Relaxed surfaces of CsCuSnSe3 (C2/c)

Miller indices refer to the conventional cell with roughly a = 11.4 Å, b = 11.4 Å, c = 22.2 Å, beta = 97.4°. A slab's termination, or an adsorbate's site, needn't be the most stable one. Unless it was free, the lattice is the bulk crystal's, which may come from another functional.

A (13-3) slab (32 Cs, 32 Cu, 96 Se and 32 Sn atoms), relaxed in r2SCAN+rVV10 with the first 104 atoms held:
192
Lattice="18.2113 0 0 -6.3808 23.9346 0 0 0 32.1955" pbc="T T F"
Cu 2.707 4.36 12.575
Cu 11.828 4.374 12.603
Se -4.555 23.709 12.684
Sn -0.002 1.673 12.819
Sn 8.19 19.214 12.761
Se 6.362 21.113 12.895
Cu -3.64 16.513 12.976
Cu 5.481 16.527 13.004
Se 3.577 18.017 13.181
Cs -2.746 20.537 13.16
Se 12.801 18.116 13.398
Se 1.024 15.335 13.48
Se 10.141 15.293 13.492
Se 3.76 6.263 13.646
Se 12.878 6.3 13.623
Cs 6.369 8.753 13.558
Cs 15.482 8.765 13.572
Se 9.949 3.489 13.843
Se -1.825 12.32 13.94
Se 7.275 12.311 13.928
Sn 1.82 7.814 13.999
Sn 10.926 7.817 13.999
Cs 7.275 1.112 14.086
Se 0.974 3.598 14.081
Cu -0.904 5.116 14.214
Cu 8.217 5.13 14.243
Se 16.381 0.538 14.348
Sn 4.547 19.973 14.417
Sn 14.568 2.437 14.471
Se 2.734 21.873 14.54
Cu 10.898 17.281 14.645
Cu 1.808 17.295 14.673
Se -0.07 18.813 14.806
Cs 11.84 21.299 14.802
Se 2.729 10.091 14.947
Sn -0.916 14.597 14.888
Sn 8.189 14.593 14.889
Se 11.84 10.099 14.96
Se 9.166 18.922 15.044
Se -2.856 16.148 15.242
Cs 3.633 13.645 15.316
Cs 12.746 13.658 15.33
Se 6.237 16.111 15.264
Se -0.12 7.075 15.407
Se 8.974 7.118 15.396
Se 6.314 4.295 15.489
Cs 3.649 1.874 15.728
Se 15.538 4.393 15.706
Cu 4.544 5.898 15.911
Cu 13.634 5.884 15.883
Se 12.753 1.298 15.992
Sn 10.925 3.196 16.127
Sn 0.906 20.738 16.069
Se -0.922 22.636 16.203
Cu 7.287 18.037 16.284
Cu -1.803 18.051 16.312
Se -3.708 19.541 16.489
Cs 8.181 22.06 16.468
Se 5.517 19.639 16.706
Se 2.857 16.817 16.8
Se 11.951 16.859 16.788
Se 5.594 7.824 16.931
Cs -0.915 10.276 16.866
Cs 8.198 10.289 16.88
Se 14.687 7.786 16.954
Se 2.664 5.013 17.151
Se -0.01 13.835 17.236
Se 9.102 13.844 17.248
Sn 3.642 9.341 17.307
Sn 12.747 9.338 17.307
Cs -0.01 2.635 17.394
Se 11.901 5.121 17.389
Cu 10.023 6.64 17.522
Cu 0.933 6.654 17.551
Se 9.097 2.061 17.656
Sn -2.738 21.497 17.725
Sn 7.284 3.961 17.779
Se -4.551 23.397 17.848
Cu 3.613 18.805 17.953
Cu 12.735 18.818 17.981
Se 10.856 20.337 18.114
Cs 4.556 22.823 18.11
Sn 0.904 16.117 18.197
Sn 10.011 16.121 18.196
Se 4.556 11.623 18.268
Se 13.656 11.614 18.255
Se 1.882 20.445 18.352
Se 8.071 17.672 18.55
Cs -3.651 15.169 18.624
Cs 5.461 15.182 18.638
Se -1.047 17.635 18.572
Se 1.69 8.641 18.704
Se 10.807 8.599 18.716
Se -0.971 5.819 18.797
Cs 14.576 3.398 19.036
Se 8.254 5.917 19.014
Cu 6.349 7.408 19.191
Cu 15.471 7.421 19.219
Se 5.468 2.822 19.3
Sn 3.64 4.72 19.435
Sn 11.833 22.262 19.377
Se 16.385 0.225 19.511
Cu 0.002 19.561 19.592
Cu 9.124 19.575 19.621
Se -3.219 15.328 8.832
Se 2.916 1.268 8.918
Sn -2.401 17.918 9.291
Cs -5.839 22.696 9.269
Se -4.558 19.482 9.603
Cu 1.332 2.703 9.908
Se 10.918 16.399 9.875
Se 8.054 13.906 10.121
Se -1.442 14.147 10.114
Cu 13.073 15.511 10.092
Cs 13.428 7.108 10.175
Cs 4.425 7.477 10.187
Sn 9.281 6.253 10.281
Se 11.002 4.368 10.39
Se 2.014 4.883 10.354
Sn -0.025 6.493 10.387
Se 17.316 1.987 10.454
Se 14.233 10.71 10.811
Se 5.157 10.837 10.886
Sn 3.865 0.636 11.124
Sn 11.873 18.406 11.07
Cs 8.468 23.464 11.13
Se 10.099 20.348 11.342
Cu 9.038 15.664 11.37
Cs 1.05 19.789 11.447
Cu 15.849 3.521 11.49
Cs 1.835 12.181 11.506
Se 7.233 17.248 11.535
Se -0.682 22.947 11.456
Se 10.177 8.431 11.621
Cs 10.7 12.039 11.613
Sn 6.209 12.983 11.564
Se 0.952 8.609 11.721
Sn -3.081 12.8 11.7
Cu -0.643 15.545 11.794
Se -1.793 17.569 11.803
Cu 6.079 4.049 11.868
Se 4.389 14.689 11.959
Se 13.662 2.777 12.14
Se 16.356 5.698 12.071
Se 7.39 5.815 12.056
Se 13.395 14.567 12.196
Cs 10.962 0.466 12.458
Se 4.443 2.703 12.525
Se 7.388 21.232 19.67
Cs 0.869 23.469 19.738
Se -1.565 9.368 20
Se 4.44 18.119 20.139
Se -4.525 18.237 20.125
Se -1.831 21.157 20.056
Se 7.442 9.246 20.236
Cu 5.752 19.886 20.328
Se 13.624 6.365 20.393
Cu 12.474 8.39 20.402
Sn 14.912 11.134 20.496
Se 10.879 15.326 20.474
Sn 5.622 10.952 20.632
Cs 1.131 11.895 20.583
Se 1.654 15.503 20.575
Se 12.513 0.987 20.739
Cs 10.78 4.146 20.749
Se 4.598 6.686 20.66
Cs 9.996 11.754 20.69
Cu -4.019 20.413 20.706
Cu 2.792 8.271 20.826
Se 1.732 3.587 20.853
Cs 3.363 0.47 21.066
Sn -0.042 5.529 21.125
Sn 7.966 23.298 21.071
Se 6.674 13.097 21.31
Se -2.403 13.224 21.385
Se -5.485 21.948 21.742
Sn 11.856 17.442 21.808
Se 9.817 19.052 21.841
Se 0.829 19.567 21.805
Sn 2.55 17.682 21.914
Cs 7.406 16.457 22.009
Cs -1.597 16.827 22.02
Cu -1.243 8.424 22.103
Se 13.273 9.787 22.082
Se 3.776 10.028 22.075
Se 0.913 7.536 22.321
Cu 10.499 21.231 22.287
Se 16.389 4.452 22.592
Cs 17.669 1.238 22.926
Sn 14.232 6.017 22.905
Se 8.914 22.666 23.278
Se 15.049 8.607 23.363
